Relaxed structures from a DFT study of the aqueous cleavage of the Si-Ge bond of SiH2(GeH3)-GeH3 (a cluster model of SiGe) by OH⁻ with N(CH3)4⁺; 3 further explicit waters, its parts already together

They can include metastable forms and fragments. Learned potentials proposed many of the starting structures.

The reactants' complex (4 C, 2 Ge, 27 H, 1 N, 4 O and 1 Si atoms, singlet), relaxed in B3LYP-D4 in a continuum of water:
39
pbc="F F F"
Ge -0.976 -2.603 2.318
Si -2.797 -2.107 0.852
Ge -3.534 0.139 1.204
O 3.741 1.812 -0.252
C -1.352 0.336 -2.396
N 0.029 0.64 -1.898
C 0.078 2.054 -1.4
C 1.011 0.466 -3.017
C 0.377 -0.292 -0.777
O 0.296 1.585 2.422
O 2.734 0.785 1.925
O 2.976 -1.759 1.386
H -1.482 -2.743 3.769
H -0.266 -3.917 1.927
H 0.063 -1.467 2.284
H -2.373 -2.286 -0.561
H -3.92 -3.049 1.113
H -4.12 0.289 2.624
H -4.623 0.545 0.188
H -2.356 1.122 1.064
H 3.537 1.166 -0.943
H -1.583 1.021 -3.22
H -1.376 -0.704 -2.742
H -2.058 0.479 -1.571
H 1.091 2.258 -1.034
H -0.174 2.725 -2.23
H -0.648 2.159 -0.586
H 2.014 0.692 -2.639
H 0.743 1.156 -3.826
H 0.959 -0.572 -3.365
H 0.319 -1.322 -1.146
H 1.391 -0.063 -0.434
H -0.339 -0.136 0.036
H -0.279 0.854 2.152
H 2.873 -0.774 1.618
H 1.241 1.259 2.234
H 3.354 1.411 0.6
H 3.297 0.999 2.683
H 2.131 -2.158 1.638

The products' complex (4 C, 2 Ge, 27 H, 1 N, 4 O and 1 Si atoms, singlet), relaxed in B3LYP-D4 in a continuum of water:
39
pbc="F F F"
Ge 2.529 0.913 -2.305
Si 2.014 2.119 -0.286
Ge -1.457 0.984 -3.654
O 0.824 1.05 3.112
C -2.098 0.618 0.548
N -1.736 -0.834 0.468
C -0.333 -0.97 -0.042
C -1.836 -1.45 1.831
C -2.678 -1.534 -0.465
O 2.381 1.281 1.036
O 1.651 -1.636 3.277
O 3.076 -1.228 0.893
H 1.823 -0.458 -2.408
H 4.047 0.618 -2.424
H 2.146 1.696 -3.587
H 2.762 3.415 -0.396
H 0.568 2.499 -0.365
H -0.905 -0.451 -3.65
H -2.98 0.946 -3.43
H -0.793 1.794 -2.532
H 2.197 -1.614 2.459
H -3.127 0.7 0.917
H -2.015 1.052 -0.455
H -1.403 1.112 1.235
H -0.075 -2.034 -0.077
H 0.339 -0.437 0.637
H -0.285 -0.533 -1.045
H -1.568 -2.51 1.754
H -1.141 -0.93 2.499
H -2.867 -1.339 2.187
H -2.396 -2.592 -0.514
H -3.697 -1.427 -0.075
H -2.597 -1.07 -1.455
H 1.309 -0.715 3.333
H 1.42 1.197 2.305
H 1.178 1.633 3.799
H -1.16 1.644 -5.013
H 2.845 -0.242 0.916
H 4.04 -1.265 0.974

An intermediate (4 C, 2 Ge, 27 H, 1 N, 4 O and 1 Si atoms, singlet), relaxed in B3LYP-D4 in a continuum of water:
39
pbc="F F F"
Ge -2.506 -1.777 -0.608
Si -2.348 0.602 -0.526
Ge -3.335 0.325 2.085
O -1.675 0.952 -2.145
C 3.037 -0.981 1.955
N 1.797 -0.454 1.3
C 1.993 0.99 0.944
C 1.517 -1.239 0.054
C 0.64 -0.583 2.244
O 0.162 2.982 -2.101
O 2.24 1.207 -2.802
O 0.226 -0.709 -3.231
H -1.653 -2.44 0.497
H -2.061 -2.422 -1.952
H -3.966 -2.236 -0.37
H -3.6 1.385 -0.685
H -1.188 1.201 0.17
H -4.869 -0.038 2.296
H -3.316 1.683 2.916
H -2.727 -0.623 3.207
H -2.336 1.008 -2.854
H 2.876 -2.035 2.209
H 3.227 -0.394 2.862
H 3.873 -0.88 1.252
H 2.191 1.551 1.865
H 2.845 1.066 0.258
H 1.081 1.355 0.46
H 0.619 -0.832 -0.421
H 2.377 -1.142 -0.618
H 1.36 -2.288 0.331
H 0.506 -1.644 2.488
H 0.864 -0.007 3.15
H -0.257 -0.191 1.755
H -0.551 2.297 -2.157
H -0.049 3.622 -2.797
H 1.609 1.917 -2.551
H 1.645 0.442 -2.961
H 0.233 -1.519 -2.701
H -0.48 -0.15 -2.819

An intermediate (4 C, 2 Ge, 27 H, 1 N, 4 O and 1 Si atoms, singlet), relaxed in B3LYP-D4 in a continuum of water:
39
pbc="F F F"
Ge 0.045 3.109 -2.574
Si 1.974 1.695 -2.491
Ge -0.493 -1.766 3.832
O 1.927 0.39 2.668
C 0.007 -1.104 -0.186
N -1.464 -1.029 -0.464
C -2.065 0.084 0.34
C -2.11 -2.327 -0.083
C -1.687 -0.768 -1.923
O 2.554 1.586 -0.939
O 3.239 -0.711 0.447
O 1.083 2.416 1.094
H 0.431 4.587 -2.35
H -0.65 2.999 -3.947
H -0.975 2.716 -1.487
H 3.056 2.23 -3.357
H 1.634 0.335 -2.989
H -0.622 -2.335 5.328
H -2.062 -1.467 3.688
H -0.596 -3.215 3.151
H 1.232 -0.234 3.005
H 0.439 -1.905 -0.796
H 0.459 -0.141 -0.443
H 0.149 -1.31 0.881
H -3.142 0.115 0.14
H -1.876 -0.113 1.402
H -1.593 1.025 0.035
H -3.183 -2.257 -0.296
H -1.653 -3.129 -0.675
H -1.942 -2.498 0.987
H -1.243 -1.591 -2.496
H -1.208 0.181 -2.184
H -2.767 -0.713 -2.105
H 3.077 0.072 -0.128
H 1.292 1.683 1.735
H 2.402 -0.102 1.959
H 4.202 -0.756 0.545
H 0.145 2.306 0.872
H 1.984 1.942 -0.192
